Relaxed structures from a DFT study of Zr on Si's site in Si (Fd-3m)

They can include metastable forms, forms that only their symmetry keeps from distorting, and reference structures, such as a clean host or a free molecule. Many lattices were held, and may come from another functional. Learned potentials proposed many of the starting structures, and made any amorphous part.

A supercell with the defect (215 Si and 1 Zr atoms), relaxed in r2SCAN:
216
Lattice="16.3327 0 0 0 0 16.3327 0 -16.3327 0" pbc="T T T"
Si 0.681 -15.652 0.685
Si 6.136 -15.648 0.701
Si 11.564 -15.649 0.682
Si 3.403 -12.93 0.692
Si 8.847 -12.923 0.68
Si 14.288 -12.925 0.686
Si 0.685 -10.197 0.701
Si 6.127 -10.206 0.683
Si 11.571 -10.197 0.674
Si 3.41 -7.486 0.681
Si 8.852 -7.48 0.675
Si 14.298 -7.464 0.659
Si 0.684 -4.768 0.682
Si 6.135 -4.762 0.674
Si 11.581 -4.751 0.658
Si 3.408 -2.045 0.686
Si 8.868 -2.035 0.659
Si 14.295 -2.038 0.672
Si 10.201 -14.289 2.041
Si 15.65 -14.291 2.043
Si 7.483 -11.569 2.045
Si 12.925 -11.562 2.038
Si 4.764 -8.85 2.045
Si 10.208 -8.843 2.038
Si 15.648 -8.835 2.03
Si 2.044 -6.132 2.041
Si 7.489 -6.125 2.038
Si 12.93 -6.118 2.024
Si 4.771 -3.408 2.039
Si 10.215 -3.402 2.024
Si 15.651 -3.403 2.035
Si 2.042 -0.683 2.043
Si 7.497 -0.685 2.03
Si 12.93 -0.682 2.035
Si 4.758 -14.294 2.055
Si 2.039 -11.575 2.055
Si 3.393 -15.659 3.416
Si 14.286 -15.653 3.399
Si 8.826 -15.648 3.391
Si 0.673 -12.94 3.416
Si 6.119 -12.93 3.409
Si 11.562 -12.923 3.398
Si 3.402 -10.214 3.409
Si 8.845 -10.206 3.401
Si 14.287 -10.2 3.395
Si 0.685 -7.506 3.392
Si 6.126 -7.488 3.401
Si 11.571 -7.48 3.392
Si 3.409 -4.77 3.399
Si 8.853 -4.762 3.392
Si 14.29 -4.768 3.392
Si 0.679 -2.047 3.4
Si 6.132 -2.046 3.395
Si 11.564 -2.043 3.392
Si 15.647 -6.158 4.73
Si 10.174 -0.686 4.729
Si 2.026 -14.306 4.789
Si 7.472 -14.294 4.769
Si 12.917 -14.294 4.754
Si 4.757 -11.576 4.771
Si 10.2 -11.569 4.764
Si 15.643 -11.566 4.76
Si 2.039 -8.86 4.769
Si 7.483 -8.85 4.764
Si 12.925 -8.844 4.757
Si 4.763 -6.132 4.764
Si 10.209 -6.124 4.755
Si 2.039 -3.415 4.754
Si 7.489 -3.408 4.757
Si 12.923 -3.41 4.752
Si 4.766 -0.69 4.761
Si 15.643 -0.689 4.758
Si 6.111 -15.659 6.134
Si 11.513 -15.651 6.073
Si 3.393 -12.94 6.134
Si 8.835 -12.93 6.125
Si 14.268 -12.921 6.117
Si 0.674 -10.221 6.135
Si 6.119 -10.214 6.125
Si 11.562 -10.203 6.118
Si 3.403 -7.498 6.125
Si 8.847 -7.486 6.118
Si 14.288 -7.491 6.12
Si 0.682 -4.819 6.073
Si 6.129 -4.77 6.118
Si 11.565 -4.767 6.122
Si 3.41 -2.064 6.118
Si 8.842 -2.045 6.12
Si 14.283 -2.049 6.111
Si 0.652 -15.68 6.154
Si 15.626 -3.496 7.404
Si 12.837 -0.707 7.403
Si 4.738 -14.306 7.5
Si 10.196 -14.288 7.482
Si 15.591 -14.299 7.494
Si 2.027 -11.594 7.501
Si 7.472 -11.575 7.489
Si 12.917 -11.559 7.489
Si 4.758 -8.861 7.489
Si 10.201 -8.846 7.483
Si 15.65 -8.848 7.486
Si 2.045 -6.137 7.482
Si 7.486 -6.131 7.483
Si 12.925 -6.131 7.482
Si 4.773 -3.415 7.489
Si 10.201 -3.408 7.482
Si 2.03 -0.742 7.496
Si 7.484 -0.683 7.485
Si 8.842 -15.652 8.847
Si 13.995 -15.564 8.757
Si 11.513 -12.878 8.845
Si 8.826 -10.197 8.843
Si 14.286 -10.205 8.848
Si 0.681 -7.49 8.847
Si 6.136 -7.507 8.843
Si 11.564 -7.487 8.844
Si 3.454 -4.82 8.845
Si 8.845 -4.768 8.844
Si 14.278 -4.77 8.846
Si 0.768 -2.34 8.761
Si 11.562 -2.054 8.846
Si 6.128 -2.047 8.848
Si 3.373 -15.68 8.873
Si 0.653 -12.96 8.874
Si 6.111 -12.94 8.854
Si 3.393 -10.222 8.854
Zr 16.167 -0.166 9.697
Si 7.484 -14.291 10.21
Si 12.837 -14.21 10.233
Si 4.766 -11.566 10.217
Si 15.643 -11.564 10.216
Si 10.174 -11.535 10.213
Si 2.042 -8.849 10.21
Si 7.497 -8.836 10.213
Si 12.93 -8.84 10.209
Si 4.798 -6.158 10.213
Si 10.239 -6.094 10.205
Si 15.658 -6.12 10.202
Si 2.125 -3.497 10.235
Si 7.493 -3.403 10.209
Si 13.023 -3.31 10.209
Si 4.769 -0.689 10.216
Si 10.212 -0.674 10.202
Si 2.031 -14.302 10.27
Si 14.519 -1.814 11.342
Si 11.625 -4.708 11.538
Si 6.128 -15.654 11.574
Si 11.562 -15.651 11.581
Si 3.41 -12.923 11.591
Si 8.841 -12.926 11.572
Si 14.283 -12.917 11.576
Si 0.679 -10.205 11.574
Si 6.133 -10.2 11.573
Si 11.564 -10.197 11.57
Si 3.407 -7.491 11.572
Si 8.868 -7.464 11.562
Si 14.294 -7.477 11.566
Si 0.682 -4.771 11.582
Si 6.135 -4.768 11.57
Si 3.417 -2.049 11.576
Si 8.856 -2.038 11.566
Si 0.768 -15.565 11.871
Si 15.652 -3.31 12.838
Si 13.023 -0.681 12.837
Si 4.774 -14.294 12.943
Si 10.202 -14.288 12.935
Si 2.039 -11.56 12.942
Si 7.489 -11.562 12.935
Si 12.923 -11.557 12.937
Si 4.77 -8.844 12.935
Si 10.215 -8.83 12.93
Si 15.651 -8.841 12.93
Si 2.045 -6.132 12.935
Si 7.503 -6.118 12.93
Si 12.945 -6.094 12.915
Si 4.775 -3.409 12.937
Si 10.238 -3.388 12.916
Si 7.493 -0.682 12.93
Si 15.624 -14.208 13.024
Si 2.125 -0.708 13.024
Si 14.322 -4.708 14.235
Si 11.625 -2.011 14.235
Si 3.455 -15.651 14.347
Si 14.278 -15.651 14.298
Si 8.846 -15.649 14.296
Si 0.682 -12.879 14.346
Si 6.129 -12.924 14.298
Si 11.566 -12.927 14.294
Si 3.409 -10.204 14.298
Si 8.853 -10.197 14.289
Si 14.29 -10.197 14.296
Si 0.684 -7.487 14.296
Si 6.136 -7.48 14.289
Si 11.581 -7.463 14.279
Si 3.405 -4.767 14.294
Si 8.87 -4.752 14.279
Si 0.682 -2.055 14.298
Si 6.136 -2.043 14.296
Si 12.931 -8.83 15.645
Si 10.216 -6.117 15.644
Si 15.655 -6.094 15.621
Si 7.503 -3.402 15.645
Si 12.945 -3.388 15.622
Si 10.239 -0.678 15.621
Si 15.658 -0.675 15.648
Si 2.045 -14.288 15.664
Si 7.487 -14.289 15.659
Si 12.925 -14.287 15.658
Si 4.763 -11.569 15.66
Si 10.209 -11.56 15.651
Si 15.647 -11.535 15.686
Si 2.044 -8.846 15.659
Si 7.49 -8.843 15.652
Si 4.772 -6.124 15.651
Si 2.046 -3.408 15.659
Si 4.798 -0.686 15.686
